Relaxed structures from a DFT study of these cases:
- C in place of one Ti atom 1.3 Å below the Al-terminated γ-TiAl(110) surface; indices of the four-atom cell
- C in place of one Ti atom 4.2 Å below the Al-terminated γ-TiAl(110) surface; indices of the four-atom cell

They can include metastable forms, forms that only their symmetry keeps from distorting, and reference structures, such as a clean host or a free molecule. Many lattices were held, and may come from another functional. Learned potentials proposed many of the starting structures, and made any amorphous part.

A slab (30 Al, 1 C and 23 Ti atoms), relaxed in rev-vdW-DF2 with the first 18 atoms held:
54
Lattice="8.5959 0 0 -2.7507 7.9604 0 0 0 24.7" pbc="T T F"
Al 4.298 0 5.5
Al -0.459 1.327 5.5
Al 3.381 2.654 5.5
Al -1.375 3.98 5.5
Al 2.464 5.307 5.5
Al -2.292 6.634 5.5
Ti 1.92 0.663 6.904
Ti 5.759 1.99 6.904
Ti 1.003 3.317 6.904
Ti 4.842 4.644 6.904
Ti 0.086 5.97 6.904
Ti 3.925 7.297 6.904
Al 4.298 0 8.307
Al -0.459 1.327 8.307
Al 3.381 2.654 8.307
Al -1.375 3.98 8.307
Al 2.464 5.307 8.307
Al -2.292 6.634 8.307
Ti 1.921 0.663 9.724
Ti 5.763 1.991 9.744
Ti 0.999 3.318 9.73
Ti 4.837 4.643 9.739
Ti 0.083 5.972 9.718
Ti 3.928 7.301 9.727
Al 4.3 0.013 11.125
Al -0.459 1.336 11.12
Al 3.383 2.65 11.126
Al 7.211 3.983 11.122
Al 2.464 5.318 11.11
Al 6.296 6.628 11.118
Ti 1.909 0.644 12.515
Ti 5.771 2.008 12.545
Ti 1.016 3.32 12.545
Ti 4.774 4.632 12.542
Ti 0.081 5.991 12.464
Ti 3.967 7.335 12.508
Al 4.29 0.012 13.923
Al -1.382 4.022 13.877
Al 2.441 5.344 13.875
Al 6.297 6.635 13.938
Al -0.466 1.347 14.04
C 1.452 2.019 14.094
Al 3.369 2.702 14.057
Ti 5.77 1.943 15.334
Ti 0.071 6.037 15.281
Ti 3.88 7.182 15.319
Ti 4.944 4.6 15.394
Ti 1.932 0.775 15.585
Al -0.837 3.785 16.514
Al 2.127 4.77 16.503
Al -2.269 6.611 16.667
Al 1.58 7.887 16.681
Al 7.914 1.102 16.818
Al 3.716 2.651 16.879

A slab (30 Al, 1 C and 23 Ti atoms), relaxed in rev-vdW-DF2 with the first 18 atoms held:
54
Lattice="8.5959 0 0 -2.7507 7.9604 0 0 0 24.7" pbc="T T F"
Al 4.298 0 5.5
Al -0.459 1.327 5.5
Al 3.381 2.654 5.5
Al -1.375 3.98 5.5
Al 2.464 5.307 5.5
Al -2.292 6.634 5.5
Ti 1.92 0.663 6.904
Ti 5.759 1.99 6.904
Ti 1.003 3.317 6.904
Ti 4.842 4.644 6.904
Ti 0.086 5.97 6.904
Ti 3.925 7.297 6.904
Al 4.298 0 8.307
Al -0.459 1.327 8.307
Al 3.381 2.654 8.307
Al -1.375 3.98 8.307
Al 2.464 5.307 8.307
Al -2.292 6.634 8.307
Ti 1.918 0.659 9.728
Ti 5.766 1.991 9.737
Ti 1.003 3.313 9.729
Ti 4.839 4.644 9.747
Ti 0.082 5.97 9.717
Ti 3.928 7.295 9.726
Al 4.295 0.007 11.109
Al 8.14 1.314 11.114
Al 3.392 2.65 11.126
Al -1.374 3.986 11.127
Al 2.46 5.29 11.111
Al 6.305 6.624 11.131
Ti 1.923 0.646 12.495
Ti 5.814 2.004 12.52
Ti 4.828 4.64 12.543
Ti 0.116 5.98 12.506
Ti 3.878 7.27 12.485
Ti 1.015 3.273 12.558
Al 4.271 0.03 13.919
Al 8.125 1.295 13.89
Al 3.403 2.676 13.931
Al -2.3 6.678 13.915
Al 7.185 3.98 13.995
Al 2.489 5.323 13.968
C 0.543 4.568 14.099
Ti 1.9 0.783 15.34
Ti 5.683 1.998 15.293
Ti 3.863 7.339 15.313
Ti 4.883 4.735 15.37
Ti 0.054 6.035 15.434
Al 0.984 3.348 15.688
Al 8.018 1.369 16.595
Al -2.333 6.8 16.633
Al 4.263 0.071 16.67
Al 3.482 2.787 16.682
Al 2.522 5.401 16.752

A slab (30 Al, 1 C and 23 Ti atoms), relaxed in rev-vdW-DF2 with the first 18 atoms held:
54
Lattice="8.5959 0 0 -2.7507 7.9604 0 0 0 24.7" pbc="T T F"
Al 4.298 0 5.5
Al -0.459 1.327 5.5
Al 3.381 2.654 5.5
Al -1.375 3.98 5.5
Al 2.464 5.307 5.5
Al -2.292 6.634 5.5
Ti 1.92 0.663 6.904
Ti 5.759 1.99 6.904
Ti 1.003 3.317 6.904
Ti 4.842 4.644 6.904
Ti 0.086 5.97 6.904
Ti 3.925 7.297 6.904
Al 4.298 0 8.307
Al -0.459 1.327 8.307
Al 3.381 2.654 8.307
Al -1.375 3.98 8.307
Al 2.464 5.307 8.307
Al -2.292 6.634 8.307
Ti 1.95 0.673 9.739
Ti 0.969 3.309 9.736
Ti 4.855 4.637 9.701
Ti 0.089 5.977 9.724
Ti 3.91 7.293 9.732
Ti 5.764 1.982 9.77
Al 8.116 1.326 11.139
Al 3.4 2.65 11.097
Al 7.21 3.968 11.104
Al 2.465 5.304 11.116
Al 6.301 6.622 11.11
Al 4.317 0.006 11.153
Ti 1.893 0.617 12.497
Ti 1.086 3.285 12.497
Ti 4.841 4.614 12.511
Ti 0.06 5.909 12.509
Ti 3.939 7.316 12.513
Al 8.149 1.267 13.945
Al 3.42 2.573 13.884
C 5.333 3.216 13.886
Al 7.236 3.893 13.883
Al 2.467 5.279 13.946
Al 6.312 6.605 13.946
Al 1.58 7.893 13.933
Ti 2.006 0.638 15.314
Ti 0.982 3.258 15.307
Ti 0.062 5.902 15.341
Ti 5.763 1.931 15.402
Ti 4.869 4.633 15.449
Ti 3.939 7.233 15.403
Al -0.388 1.28 16.656
Al 3.35 2.613 16.686
Al -1.324 3.938 16.698
Al 2.424 5.235 16.665
Al -2.231 6.634 16.68
Al 1.524 7.869 16.672

A slab (30 Al, 1 C and 23 Ti atoms), relaxed in rev-vdW-DF2 with the first 18 atoms held:
54
Lattice="8.5959 0 0 -2.7507 7.9604 0 0 0 24.7" pbc="T T F"
Al 4.298 0 5.5
Al -0.459 1.327 5.5
Al 3.381 2.654 5.5
Al -1.375 3.98 5.5
Al 2.464 5.307 5.5
Al -2.292 6.634 5.5
Ti 1.92 0.663 6.904
Ti 5.759 1.99 6.904
Ti 1.003 3.317 6.904
Ti 4.842 4.644 6.904
Ti 0.086 5.97 6.904
Ti 3.925 7.297 6.904
Al 4.298 0 8.307
Al -0.459 1.327 8.307
Al 3.381 2.654 8.307
Al -1.375 3.98 8.307
Al 2.464 5.307 8.307
Al -2.292 6.634 8.307
Ti 5.759 1.968 9.747
Ti 4.85 4.67 9.705
Ti 0.048 5.946 9.73
Ti 3.918 7.285 9.739
Ti 1.984 0.68 9.75
Ti 0.985 3.305 9.759
Al -0.452 1.326 11.112
Al 2.447 5.333 11.127
Al -2.299 6.661 11.125
Al 1.547 7.945 11.129
Al 3.403 2.624 11.186
Al 7.226 3.944 11.189
C 5.334 3.226 11.259
Ti 1.871 0.678 12.522
Ti 1.063 3.351 12.527
Ti 4.815 4.685 12.544
Ti 0.045 5.976 12.524
Ti 3.914 7.391 12.513
Al 4.286 0.072 13.91
Al 8.101 1.399 13.917
Al 3.365 2.717 13.967
Al 7.195 4.047 13.964
Al 2.437 5.374 13.952
Al 6.282 6.688 13.957
Ti 5.739 2.062 15.326
Ti 1.912 0.739 15.359
Ti 0.952 3.384 15.364
Ti 4.826 4.701 15.41
Ti 0.068 6.051 15.389
Ti 3.893 7.366 15.354
Al 4.279 0.083 16.664
Al 8.105 1.391 16.661
Al 3.36 2.717 16.683
Al -1.395 4.043 16.689
Al 2.432 5.371 16.69
Al -2.314 6.717 16.69
